Relaxed structures: F-43m CdSe(110) on R-3m RbTbSe2(10-14)

3 cells of CdSe(110) on 2 of RbTbSe2(10-14), with [1-10] along [1-210]; the film is strained by +1.2% and −2.5% in the plane and +0.3% along its normal. The learned potential PET-MAD placed the film on the substrate, for up to three pairs of terminations. DFT then relaxed up to 6 Å on each side of the interface, with the rest of the substrate held and the rest of the film rigid, and the same atoms of each slab alone.

The interface (33 Cd, 12 Rb, 57 Se and 12 Tb atoms), relaxed in r2SCAN+rVV10:
114
Lattice="4.2151 0 0 0 18.5577 0 0 0 53.76" pbc="T T F"
Se 0.002 2.417 6.716
Rb 2.113 8.933 6.709
Se 0.002 11.695 6.716
Rb 2.113 18.212 6.709
Tb 2.106 4.225 7.195
Se 0 6.226 7.161
Tb 2.106 13.504 7.195
Se 0 15.505 7.161
Rb 0.001 1.586 10.024
Se 2.107 4.298 9.951
Tb 4.213 6.304 10.041
Rb 0.001 10.864 10.024
Se 2.107 13.577 9.951
Tb 4.213 15.583 10.041
Se 2.106 8.229 10.252
Se 2.106 17.508 10.252
Se 0 6.203 12.948
Se 0 15.482 12.948
Rb 2.108 3.535 13.163
Tb 2.108 8.174 13.163
Rb 2.108 12.813 13.163
Tb 2.108 17.453 13.163
Se 0 0.866 13.378
Se 0 10.144 13.378
Se 2.108 8.118 16.056
Se 2.108 17.397 16.056
Tb 0 0.81 16.271
Rb 0 5.449 16.271
Tb 0 10.089 16.271
Rb 0 14.728 16.271
Se 2.108 2.78 16.486
Se 2.108 12.059 16.486
Se 0 0.723 19.118
Se 0.002 10.043 19.182
Tb 2.108 2.651 19.321
Rb 2.109 16.713 19.347
Rb 2.108 7.286 19.431
Tb 2.109 12.008 19.424
Se 0 4.667 19.556
Se 0.002 13.951 19.656
Se 2.108 2.476 22.087
Rb 4.204 8.997 22.346
Tb 0 4.352 22.39
Se 2.111 12.094 22.532
Tb 0.004 14.141 22.535
Se 2.111 16.134 22.534
Se 2.107 6.27 22.919
Rb 0.002 0.204 23.159
Se 0.001 3.323 25.157
Cd 2.123 11.065 25.216
Cd 2.109 4.943 25.287
Cd 2.112 16.293 25.276
Se 0.015 9.551 25.377
Se 0.004 14.77 25.386
Se 2.112 18.436 26.966
Cd 0.005 1.574 27.168
Cd 0.007 7.896 27.36
Se 2.114 6.32 27.486
Se 2.118 12.331 27.553
Cd 0.011 13.8 27.834
Se 0.005 2.979 29.432
Cd 2.112 17.203 29.381
Cd 2.113 4.62 29.519
Se 0.003 9.246 29.616
Cd 2.11 10.752 29.607
Se 0.005 15.633 29.651
Cd 0.005 1.551 31.698
Se 2.112 6.155 31.697
Cd 0.005 7.737 31.698
Se 2.112 12.341 31.697
Cd 0.005 13.923 31.698
Se 2.112 18.527 31.697
Se 0.005 3.062 33.865
Cd 2.112 4.644 33.866
Se 0.005 9.248 33.865
Cd 2.112 10.83 33.866
Se 0.005 15.434 33.865
Cd 2.112 17.016 33.866
Cd 0.005 1.551 36.034
Se 2.112 6.155 36.033
Cd 0.005 7.737 36.034
Se 2.112 12.341 36.033
Cd 0.005 13.923 36.034
Se 2.112 18.527 36.033
Se 0.005 3.062 38.201
Cd 2.112 4.644 38.201
Se 0.005 9.248 38.201
Cd 2.112 10.83 38.201
Se 0.005 15.434 38.201
Cd 2.112 17.016 38.201
Cd 0.005 1.551 40.369
Se 2.112 6.155 40.368
Cd 0.005 7.737 40.369
Se 2.112 12.341 40.368
Cd 0.005 13.923 40.369
Se 2.112 18.527 40.368
Cd 2.117 4.6 42.477
Cd 2.117 10.786 42.477
Cd 2.117 16.971 42.477
Se 0.009 3.014 42.573
Se 0.009 9.2 42.573
Se 0.009 15.386 42.573
Se 2.119 6.143 44.632
Se 2.119 12.329 44.632
Se 2.119 18.515 44.632
Cd 0.013 1.542 44.823
Cd 0.013 7.728 44.823
Cd 0.013 13.914 44.823
Cd 2.12 4.169 46.295
Cd 2.12 10.355 46.295
Cd 2.12 16.541 46.295
Se 0.013 2.904 47.052
Se 0.013 9.09 47.052
Se 0.013 15.276 47.052

The strained slab of F-43m CdSe(110) alone (33 Cd and 33 Se atoms), relaxed in r2SCAN+rVV10:
66
Lattice="4.2151 0 0 0 18.5577 0 0 0 35.84" pbc="T T F"
Se 0.006 2.919 6.903
Se 0 9.107 6.9
Se 0.01 15.289 6.903
Cd 2.114 4.184 7.66
Cd 2.107 10.372 7.658
Cd 2.117 16.555 7.661
Cd 0.008 1.556 9.131
Cd 0 7.743 9.129
Cd 0.011 13.927 9.131
Se 2.108 6.16 9.322
Se 2.117 12.345 9.324
Se 2.114 18.531 9.323
Se 0.006 3.03 11.38
Se 0.005 9.214 11.38
Se 0.004 15.401 11.381
Cd 2.116 4.615 11.476
Cd 2.113 10.799 11.477
Cd 2.112 16.985 11.477
Cd 0.001 1.567 13.586
Se 2.108 6.172 13.585
Cd 0.001 7.753 13.586
Se 2.108 12.357 13.585
Cd 0.001 13.939 13.586
Se 2.108 18.543 13.585
Se 0.001 3.079 15.753
Cd 2.108 4.66 15.754
Se 0.001 9.265 15.753
Cd 2.108 10.846 15.754
Se 0.001 15.45 15.753
Cd 2.108 17.032 15.754
Cd 0.001 1.567 17.921
Se 2.108 6.172 17.92
Cd 0.001 7.753 17.921
Se 2.108 12.357 17.92
Cd 0.001 13.939 17.921
Se 2.108 18.543 17.92
Se 0.001 3.079 20.088
Cd 2.108 4.66 20.089
Se 0.001 9.265 20.088
Cd 2.108 10.846 20.089
Se 0.001 15.45 20.088
Cd 2.108 17.032 20.089
Cd 0.001 1.567 22.257
Se 2.108 6.172 22.256
Cd 0.001 7.753 22.257
Se 2.108 12.357 22.256
Cd 0.001 13.939 22.257
Se 2.108 18.543 22.256
Cd 2.113 4.616 24.365
Cd 2.113 10.802 24.365
Cd 2.113 16.988 24.365
Se 0.004 3.03 24.46
Se 0.004 9.216 24.46
Se 0.004 15.402 24.46
Se 2.115 6.16 26.52
Se 2.115 12.345 26.52
Se 2.115 18.531 26.52
Cd 0.009 1.558 26.71
Cd 0.009 7.744 26.71
Cd 0.009 13.93 26.71
Cd 2.115 4.186 28.182
Cd 2.115 10.371 28.182
Cd 2.115 16.557 28.182
Se 0.008 2.92 28.94
Se 0.008 9.106 28.94
Se 0.008 15.292 28.94
